Relaxed structures: Fm-3m Cu(111) on Fm-3m SrSe(100)

14 cells of Cu(111) on 4 of SrSe(100), with [1-21] along [011]; the film is strained by +1.1% and +0.1% in the plane and −0.3% along its normal. The learned potential PET-MAD placed the film on the substrate, for up to three pairs of terminations. DFT then relaxed up to 6 Å on each side of the interface, with the rest of the substrate held and the rest of the film rigid, and the same atoms of each slab alone.

The interface (Cu84Se24Sr24), relaxed in r2SCAN+rVV10:
132
Lattice="4.4203 0 0 0 17.681 0 0 0 43.2" pbc="T T F"
Se 0.001 0.004 7.374
Se 0.001 4.425 7.374
Se 0.001 8.845 7.374
Se 0.001 13.265 7.374
Sr 2.212 2.214 7.455
Sr 2.212 6.634 7.455
Sr 2.212 11.054 7.455
Sr 2.212 15.475 7.455
Sr 0.005 0.005 10.493
Se 2.211 2.214 10.518
Sr 0.005 4.425 10.493
Se 2.211 6.634 10.518
Sr 0.005 8.845 10.493
Se 2.211 11.054 10.518
Sr 0.005 13.266 10.493
Se 2.211 15.475 10.518
Se 0 0 13.629
Sr 2.21 2.21 13.629
Se 0 4.42 13.629
Sr 2.21 6.63 13.629
Se 0 8.841 13.629
Sr 2.21 11.051 13.629
Se 0 13.261 13.629
Sr 2.21 15.471 13.629
Sr 0 0 16.754
Se 2.21 2.21 16.754
Sr 0 4.42 16.754
Se 2.21 6.63 16.754
Sr 0 8.841 16.754
Se 2.21 11.051 16.754
Sr 0 13.261 16.754
Se 2.21 15.471 16.754
Se 0 8.832 19.846
Se 0 13.265 19.848
Se 0 0.008 19.875
Sr 2.21 2.208 19.898
Se 0 4.407 19.874
Sr 2.21 6.628 19.87
Sr 2.21 11.048 19.851
Sr 2.21 15.468 19.873
Sr 0.001 8.855 22.945
Se 2.209 11.044 22.919
Sr 0.001 13.232 22.947
Sr 4.419 4.447 22.974
Se 2.208 6.636 22.98
Se 2.208 15.454 22.989
Sr 4.419 17.646 22.975
Se 2.206 2.206 23.12
Cu 2.218 6.024 25.503
Cu 2.223 11.066 25.471
Cu 2.221 16.108 25.509
Cu 2.22 0.963 25.591
Cu 2.22 3.489 25.6
Cu 0.003 2.225 25.733
Cu 2.229 8.546 25.716
Cu 2.231 13.586 25.714
Cu 0.006 7.28 25.769
Cu 0.009 9.8 25.821
Cu 0.01 12.332 25.824
Cu 0.009 14.852 25.765
Cu 4.42 4.752 25.857
Cu 0.001 17.38 25.857
Cu 1.495 2.226 27.711
Cu 1.539 4.758 27.695
Cu 1.503 7.26 27.725
Cu 1.518 9.824 27.725
Cu 1.52 12.312 27.726
Cu 1.502 14.874 27.725
Cu 1.539 17.378 27.695
Cu 3.681 0.984 27.76
Cu 3.681 3.468 27.761
Cu 3.678 6.03 27.763
Cu 3.691 8.532 27.777
Cu 3.677 11.066 27.765
Cu 3.691 13.603 27.777
Cu 3.677 16.102 27.762
Cu 0.733 0.96 29.76
Cu 2.935 2.226 29.795
Cu 0.734 3.493 29.76
Cu 2.943 4.75 29.785
Cu 0.733 6.007 29.765
Cu 2.939 7.277 29.799
Cu 0.738 8.541 29.767
Cu 2.942 9.802 29.795
Cu 0.731 11.067 29.773
Cu 2.943 12.332 29.795
Cu 0.738 13.593 29.767
Cu 2.938 14.857 29.799
Cu 0.732 16.127 29.764
Cu 2.943 17.384 29.785
Cu 2.18 0.963 31.829
Cu 4.391 2.226 31.829
Cu 2.18 3.489 31.829
Cu 4.391 4.752 31.829
Cu 2.18 6.015 31.829
Cu 4.391 7.278 31.829
Cu 2.18 8.541 31.829
Cu 4.391 9.804 31.829
Cu 2.18 11.067 31.829
Cu 4.391 12.33 31.829
Cu 2.18 13.593 31.829
Cu 4.391 14.856 31.829
Cu 2.18 16.119 31.829
Cu 4.391 17.381 31.829
Cu 3.644 0.957 33.854
Cu 1.434 2.22 33.854
Cu 3.644 3.483 33.854
Cu 1.434 4.746 33.854
Cu 3.644 6.009 33.854
Cu 1.434 7.271 33.854
Cu 3.644 8.534 33.854
Cu 1.434 9.797 33.854
Cu 3.644 11.06 33.854
Cu 1.434 12.323 33.854
Cu 3.644 13.586 33.854
Cu 1.434 14.849 33.854
Cu 3.644 16.112 33.854
Cu 1.434 17.375 33.854
Cu 0.691 0.957 35.872
Cu 2.901 2.22 35.872
Cu 0.691 3.483 35.872
Cu 2.901 4.746 35.872
Cu 0.691 6.009 35.872
Cu 2.901 7.272 35.872
Cu 0.691 8.535 35.872
Cu 2.901 9.798 35.872
Cu 0.691 11.061 35.872
Cu 2.901 12.324 35.872
Cu 0.691 13.587 35.872
Cu 2.901 14.85 35.872
Cu 0.691 16.113 35.872
Cu 2.901 17.375 35.872

The strained slab of Fm-3m Cu(111) alone (Cu84), relaxed in r2SCAN+rVV10:
84
Lattice="4.4203 0 0 0 17.681 0 0 0 24" pbc="T T F"
Cu 2.25 0.964 6.913
Cu 0.04 2.227 6.913
Cu 2.25 3.49 6.913
Cu 0.04 4.753 6.913
Cu 2.25 6.016 6.913
Cu 0.04 7.278 6.913
Cu 2.25 8.541 6.913
Cu 0.04 9.804 6.913
Cu 2.25 11.067 6.913
Cu 0.04 12.33 6.913
Cu 2.25 13.593 6.913
Cu 0.04 14.856 6.913
Cu 2.25 16.119 6.913
Cu 0.04 17.382 6.913
Cu 3.715 0.964 8.937
Cu 1.505 2.227 8.937
Cu 3.716 3.489 8.937
Cu 1.505 4.752 8.937
Cu 3.715 6.015 8.937
Cu 1.505 7.278 8.937
Cu 3.716 8.541 8.937
Cu 1.505 9.804 8.937
Cu 3.715 11.067 8.937
Cu 1.505 12.33 8.937
Cu 3.716 13.593 8.937
Cu 1.505 14.856 8.937
Cu 3.715 16.119 8.937
Cu 1.505 17.382 8.937
Cu 0.749 0.963 10.972
Cu 2.959 2.226 10.972
Cu 0.75 3.489 10.972
Cu 2.96 4.752 10.972
Cu 0.75 6.015 10.972
Cu 2.96 7.277 10.972
Cu 0.75 8.541 10.972
Cu 2.959 9.803 10.972
Cu 0.749 11.066 10.972
Cu 2.959 12.329 10.972
Cu 0.75 13.592 10.972
Cu 2.959 14.855 10.972
Cu 0.749 16.118 10.972
Cu 2.959 17.381 10.972
Cu 2.204 0.962 13.013
Cu 4.414 2.225 13.013
Cu 2.204 3.488 13.013
Cu 4.414 4.751 13.013
Cu 2.204 6.014 13.013
Cu 4.414 7.277 13.013
Cu 2.204 8.54 13.013
Cu 4.414 9.803 13.013
Cu 2.204 11.066 13.013
Cu 4.414 12.329 13.013
Cu 2.204 13.592 13.013
Cu 4.414 14.855 13.013
Cu 2.204 16.118 13.013
Cu 4.414 17.381 13.013
Cu 3.667 0.956 15.038
Cu 1.457 2.219 15.038
Cu 3.667 3.482 15.038
Cu 1.457 4.745 15.038
Cu 3.667 6.008 15.038
Cu 1.457 7.271 15.038
Cu 3.667 8.534 15.038
Cu 1.457 9.796 15.038
Cu 3.667 11.059 15.038
Cu 1.457 12.322 15.038
Cu 3.667 13.585 15.038
Cu 1.457 14.848 15.038
Cu 3.667 16.111 15.038
Cu 1.457 17.374 15.038
Cu 0.714 0.957 17.056
Cu 2.924 2.219 17.056
Cu 0.714 3.482 17.056
Cu 2.924 4.745 17.056
Cu 0.714 6.008 17.056
Cu 2.924 7.271 17.056
Cu 0.714 8.534 17.056
Cu 2.924 9.797 17.056
Cu 0.714 11.06 17.056
Cu 2.924 12.323 17.056
Cu 0.714 13.586 17.056
Cu 2.924 14.849 17.056
Cu 0.714 16.112 17.056
Cu 2.924 17.375 17.056
